Relaxed surfaces of Ti8O15 (P-1)

Miller indices refer to the conventional cell with roughly a = 5.5 Å, b = 7.1 Å, c = 13.4 Å, alpha = 100.6°, beta = 96.5°, gamma = 108.5°. A slab's termination, or an adsorbate's site, needn't be the most stable one. Unless it was free, the lattice is the bulk crystal's, which may come from another functional.

A (103) slab with NH3 added as an adsorbate (H3NO90Ti48, net moment 2 μB), relaxed in r2SCAN+U with the first 43 atoms held:
142
Lattice="7.1346 0 0 2.776 22.3551 0 0 0 23.9825" pbc="T T F"
O 3.039 19.563 6.155
O 8.927 22.323 6.193
O 4.974 2.677 6.406
O 3.314 15.178 6.548
O 3.821 5.373 6.608
O 2.681 8.085 6.709
O 1.616 10.867 6.866
O 7.965 13.673 6.884
O 6.639 16.25 6.869
O 8.926 17.369 7.038
Ti 8.664 15.397 7.131
O 5.418 18.95 7.164
O 7.671 19.996 7.166
Ti 9.519 20.927 7.189
O 4.24 21.728 7.32
O 3.719 0.368 7.375
Ti 5.544 1.221 7.368
Ti 4.934 15.492 7.408
Ti 7.176 18.11 7.413
O 0.264 2.079 7.533
O 2.521 3.087 7.549
Ti 3.502 18.38 7.455
Ti 4.36 3.894 7.576
Ti 5.969 20.832 7.582
O 1.33 5.782 7.667
Ti 3.166 6.595 7.736
O 7.276 8.479 7.708
Ti 1.995 1.192 7.79
O 6.204 4.782 7.774
Ti 1.93 9.249 7.818
O 6.223 11.17 7.939
Ti 8.047 12.141 7.878
Ti 0.807 3.884 7.979
O 5.021 7.477 7.996
Ti 6.772 6.585 8.135
Ti 4.523 12.142 8.164
Ti 5.561 9.281 8.29
O 3.825 10.165 8.319
O 5.231 13.95 8.284
O 4.305 16.785 8.463
O 2.979 19.498 8.681
O 8.935 22.128 8.739
O 2.642 12.706 8.755
O 4.915 2.477 8.945
O 8.644 15.335 8.948
O 3.652 5.226 9.172
O 2.448 7.924 9.246
O 7.242 17.971 9.179
O 6.003 20.734 9.343
O 8.428 10.593 9.446
O 2.008 1.131 9.565
O 0.875 3.806 9.761
O 6.911 6.565 9.914
O 7.325 13.043 9.867
O 5.934 9.337 10.032
Ti 3.026 11.096 10.123
O 4.879 12.031 10.142
Ti 2.053 13.978 10.297
O 6.096 15.741 10.348
O 3.787 14.7 10.446
Ti 7.952 16.522 10.445
Ti 6.741 11.177 10.474
Ti 5.619 13.892 10.509
O 2.558 17.396 10.578
O 4.828 18.483 10.617
Ti 6.644 19.301 10.638
Ti 8.975 22.004 10.586
Ti 4.348 16.636 10.697
O 8.439 20.11 10.721
O 4.427 0.45 10.836
Ti 4.96 2.323 10.784
O 3.603 21.17 10.753
Ti 5.403 21.997 10.837
O 6.694 1.493 10.899
Ti 3.056 19.32 10.892
O 5.514 4.222 11.036
Ti 3.713 5.036 10.991
Ti 1.388 2.348 11.062
Ti 2.587 7.754 11.091
O 3.238 3.208 11.163
Ti 7.268 5.009 11.239
Ti 6.295 7.837 11.343
O 4.461 6.891 11.366
O 3.389 9.619 11.413
O 2.371 12.412 11.463
O 1.976 5.875 11.609
O 8.425 15.034 11.713
O 7.271 17.794 11.854
O 7.976 8.387 12.024
O 6.037 20.558 12.128
O 2.035 0.929 12.323
O 6.853 11.005 12.284
O 5.632 13.696 12.314
O 4.387 16.47 12.513
O 0.667 3.53 12.555
O 6.687 6.267 12.747
O 3.129 19.163 12.724
O 9.071 21.777 12.808
O 4.981 2.122 13.021
O 5.455 8.711 13.181
Ti 3.693 9.675 13.19
O 4.044 5.017 13.256
Ti 2.537 12.272 13.301
Ti 4.799 6.779 13.362
O 2.995 7.746 13.437
O 4.334 11.425 13.536
Ti 1.249 6.763 13.633
Ti 7.3 17.707 13.633
Ti 7.364 9.633 13.717
O 3.122 14.176 13.665
Ti 8.499 14.967 13.66
O 2.007 10.378 13.82
Ti 6.129 12.305 13.8
O 7.938 13.141 13.82
Ti 4.905 15.005 13.888
O 6.756 15.861 13.901
O 9.026 16.89 13.886
Ti 6.091 20.432 13.893
Ti 5.781 0.539 14.04
Ti 2.107 0.798 14.096
Ti 4.353 3.424 14.07
Ti 3.739 17.706 14.092
O 5.568 18.546 14.087
O 7.821 19.539 14.142
Ti 0.629 3.508 14.345
Ti 2.533 20.347 14.295
O 4.39 21.262 14.328
O 6.645 22.31 14.329
O 0.361 1.53 14.479
O 2.659 2.655 14.624
O 1.323 5.231 14.626
O 7.667 8.04 14.66
O 6.626 10.83 14.824
O 5.95 3.716 14.94
O 5.487 13.584 14.905
O 4.276 16.24 15.073
O 3.132 18.943 15.284
O 9.017 21.696 15.337
N 8.704 14.97 15.892
H 2.482 15.372 16.099
H 8.663 14.038 16.288
H 7.993 15.525 16.353

A (103) slab with NH3 added as an adsorbate (H3NO90Ti48, net moment 2 μB), relaxed in r2SCAN+U with the first 43 atoms held:
142
Lattice="7.1346 0 0 2.776 22.3551 0 0 0 23.9825" pbc="T T F"
O 3.039 19.563 6.155
O 8.927 22.323 6.193
O 4.974 2.677 6.406
O 3.314 15.178 6.548
O 3.821 5.373 6.608
O 2.681 8.085 6.709
O 1.616 10.867 6.866
O 7.965 13.673 6.884
O 6.639 16.25 6.869
O 8.926 17.369 7.038
Ti 8.664 15.397 7.131
O 5.418 18.95 7.164
O 7.671 19.996 7.166
Ti 9.519 20.927 7.189
O 4.24 21.728 7.32
O 3.719 0.368 7.375
Ti 5.544 1.221 7.368
Ti 4.934 15.492 7.408
Ti 7.176 18.11 7.413
O 0.264 2.079 7.533
O 2.521 3.087 7.549
Ti 3.502 18.38 7.455
Ti 4.36 3.894 7.576
Ti 5.969 20.832 7.582
O 1.33 5.782 7.667
Ti 3.166 6.595 7.736
O 7.276 8.479 7.708
Ti 1.995 1.192 7.79
O 6.204 4.782 7.774
Ti 1.93 9.249 7.818
O 6.223 11.17 7.939
Ti 8.047 12.141 7.878
Ti 0.807 3.884 7.979
O 5.021 7.477 7.996
Ti 6.772 6.585 8.135
Ti 4.523 12.142 8.164
Ti 5.561 9.281 8.29
O 3.825 10.165 8.319
O 5.231 13.95 8.284
O 4.305 16.785 8.463
O 2.979 19.498 8.681
O 8.935 22.128 8.739
O 2.642 12.706 8.755
O 4.908 2.474 8.942
O 8.645 15.336 8.946
O 3.646 5.231 9.166
O 2.434 7.929 9.243
O 7.236 17.979 9.182
O 6.002 20.722 9.343
O 8.438 10.596 9.451
O 2.005 1.135 9.565
O 0.861 3.819 9.764
O 6.913 6.574 9.915
O 7.328 13.04 9.852
O 5.945 9.334 10.032
Ti 3.028 11.099 10.141
O 4.875 12.027 10.137
Ti 2.078 13.951 10.256
O 3.783 14.69 10.447
O 6.095 15.74 10.353
Ti 7.946 16.551 10.429
Ti 6.744 11.175 10.46
Ti 5.625 13.892 10.51
O 2.555 17.389 10.582
O 4.829 18.476 10.631
Ti 8.973 22.016 10.587
Ti 4.35 16.642 10.709
Ti 6.647 19.302 10.652
O 8.436 20.105 10.722
O 4.423 0.446 10.829
Ti 4.94 2.33 10.784
O 3.601 21.167 10.76
Ti 5.401 21.996 10.834
O 6.686 1.493 10.897
Ti 3.05 19.328 10.901
O 5.504 4.221 11.026
Ti 3.721 5.066 10.994
Ti 1.379 2.36 11.057
Ti 2.595 7.744 11.074
O 3.231 3.217 11.17
Ti 7.235 5.03 11.249
O 4.444 6.913 11.333
Ti 6.257 7.821 11.37
O 3.395 9.61 11.417
O 2.383 12.422 11.485
O 1.961 5.876 11.606
O 8.41 15.027 11.672
O 7.275 17.788 11.881
O 7.993 8.316 12.074
O 6.034 20.558 12.129
O 2.024 0.928 12.314
O 6.91 11.007 12.266
O 5.65 13.693 12.308
O 0.648 3.534 12.548
O 4.378 16.459 12.52
O 3.112 19.151 12.728
O 6.532 6.248 12.778
O 9.062 21.779 12.809
O 4.973 2.121 13.003
O 4.034 5.059 13.205
O 5.493 8.726 13.161
Ti 3.768 9.668 13.178
Ti 2.539 12.329 13.334
Ti 4.813 6.785 13.541
O 3.132 7.748 13.496
O 4.361 11.415 13.48
Ti 8.483 14.988 13.51
Ti 1.304 6.628 13.566
Ti 7.435 9.682 13.68
O 3.092 14.236 13.719
Ti 7.286 17.709 13.668
O 2.059 10.362 13.805
Ti 6.135 12.331 13.801
O 7.927 13.192 13.863
Ti 4.902 15.03 13.926
O 6.765 15.844 13.916
O 9.019 16.85 13.927
Ti 6.082 20.428 13.896
Ti 5.767 0.542 14.041
Ti 4.323 3.438 14.024
Ti 2.104 0.793 14.085
Ti 3.716 17.704 14.115
O 5.561 18.545 14.082
O 7.814 19.534 14.147
Ti 0.595 3.48 14.341
Ti 9.661 20.353 14.298
O 4.381 21.254 14.32
O 6.635 22.306 14.325
O 0.354 1.509 14.484
O 2.658 2.644 14.589
O 1.279 5.15 14.696
O 7.663 8.085 14.773
O 6.653 10.83 14.792
O 5.902 3.679 14.93
O 5.443 13.558 14.901
O 4.321 16.272 15.084
H 6.823 7.729 15.164
O 3.124 18.952 15.29
O 9.001 21.696 15.337
N 5.281 6.708 15.415
H 5.753 5.871 15.749
H 4.721 7.102 16.161

A (103) slab with NH3 added as an adsorbate (H3NO90Ti48, net moment 2 μB), relaxed in r2SCAN+U with the first 43 atoms held:
142
Lattice="7.1346 0 0 2.776 22.3551 0 0 0 23.9825" pbc="T T F"
O 3.039 19.563 6.155
O 8.927 22.323 6.193
O 4.974 2.677 6.406
O 3.314 15.178 6.548
O 3.821 5.373 6.608
O 2.681 8.085 6.709
O 1.616 10.867 6.866
O 7.965 13.673 6.884
O 6.639 16.25 6.869
O 8.926 17.369 7.038
Ti 8.664 15.397 7.131
O 5.418 18.95 7.164
O 7.671 19.996 7.166
Ti 9.519 20.927 7.189
O 4.24 21.728 7.32
O 3.719 0.368 7.375
Ti 5.544 1.221 7.368
Ti 4.934 15.492 7.408
Ti 7.176 18.11 7.413
O 0.264 2.079 7.533
O 2.521 3.087 7.549
Ti 3.502 18.38 7.455
Ti 4.36 3.894 7.576
Ti 5.969 20.832 7.582
O 1.33 5.782 7.667
Ti 3.166 6.595 7.736
O 7.276 8.479 7.708
Ti 1.995 1.192 7.79
O 6.204 4.782 7.774
Ti 1.93 9.249 7.818
O 6.223 11.17 7.939
Ti 8.047 12.141 7.878
Ti 0.807 3.884 7.979
O 5.021 7.477 7.996
Ti 6.772 6.585 8.135
Ti 4.523 12.142 8.164
Ti 5.561 9.281 8.29
O 3.825 10.165 8.319
O 5.231 13.95 8.284
O 4.305 16.785 8.463
O 2.979 19.498 8.681
O 8.935 22.128 8.739
O 2.642 12.706 8.755
O 4.915 2.473 8.94
O 8.646 15.332 8.946
O 3.647 5.227 9.171
O 2.441 7.928 9.247
O 7.234 17.983 9.182
O 6.003 20.725 9.344
O 8.435 10.599 9.451
O 2.008 1.128 9.565
O 0.876 3.809 9.762
O 6.912 6.566 9.913
O 7.326 13.04 9.856
O 5.938 9.338 10.031
Ti 3.024 11.101 10.141
O 4.872 12.028 10.138
Ti 2.078 13.946 10.257
O 3.779 14.691 10.447
O 6.092 15.741 10.355
Ti 7.942 16.549 10.427
Ti 6.741 11.175 10.473
Ti 5.623 13.89 10.515
O 2.553 17.393 10.582
O 4.829 18.479 10.633
Ti 8.975 22.011 10.586
Ti 4.348 16.639 10.71
Ti 6.646 19.302 10.653
O 8.438 20.107 10.721
O 4.427 0.447 10.833
Ti 4.952 2.329 10.779
O 3.603 21.167 10.762
Ti 5.405 21.994 10.836
O 6.694 1.49 10.899
Ti 3.052 19.322 10.902
O 5.516 4.219 11.025
Ti 3.718 5.051 10.998
Ti 1.388 2.35 11.057
Ti 2.587 7.748 11.091
O 3.238 3.204 11.156
Ti 7.259 5.015 11.236
O 4.449 6.893 11.352
Ti 6.259 7.824 11.354
O 3.389 9.618 11.411
O 2.373 12.422 11.484
O 1.967 5.879 11.625
O 8.409 15.024 11.67
O 7.274 17.791 11.883
O 7.968 8.375 12.027
O 6.037 20.561 12.135
O 2.032 0.928 12.321
O 6.877 11.018 12.279
O 5.636 13.698 12.312
O 4.372 16.463 12.519
O 0.663 3.531 12.553
O 3.111 19.153 12.73
O 6.673 6.264 12.759
O 9.065 21.774 12.809
O 4.989 2.119 13.018
O 4.057 4.988 13.216
O 5.446 8.72 13.186
Ti 3.715 9.672 13.183
Ti 2.528 12.308 13.336
O 3.001 7.759 13.44
Ti 4.78 6.775 13.453
O 4.341 11.414 13.506
Ti 8.475 14.984 13.507
Ti 1.239 6.762 13.609
Ti 7.393 9.644 13.701
O 3.084 14.225 13.711
Ti 7.283 17.702 13.668
O 2.023 10.377 13.814
Ti 6.13 12.308 13.809
O 7.92 13.19 13.856
Ti 4.895 15.007 13.922
O 6.76 15.842 13.91
O 9.017 16.847 13.93
Ti 6.085 20.426 13.9
Ti 5.776 0.534 14.043
Ti 2.101 0.79 14.092
Ti 4.347 3.417 14.056
Ti 3.718 17.689 14.115
O 5.562 18.548 14.084
O 7.816 19.534 14.155
Ti 0.634 3.5 14.336
Ti 9.659 20.34 14.299
O 4.385 21.262 14.324
O 6.638 22.314 14.334
O 0.357 1.531 14.478
O 2.646 2.665 14.612
O 1.3 5.243 14.632
O 7.694 8.053 14.667
O 6.633 10.822 14.814
O 5.442 13.556 14.904
O 5.947 3.72 14.955
O 4.319 16.264 15.081
O 3.128 18.948 15.29
O 9.014 21.697 15.34
N 5.329 6.602 15.591
H 5.698 5.657 15.724
H 6.115 7.243 15.717
H 4.643 6.778 16.316
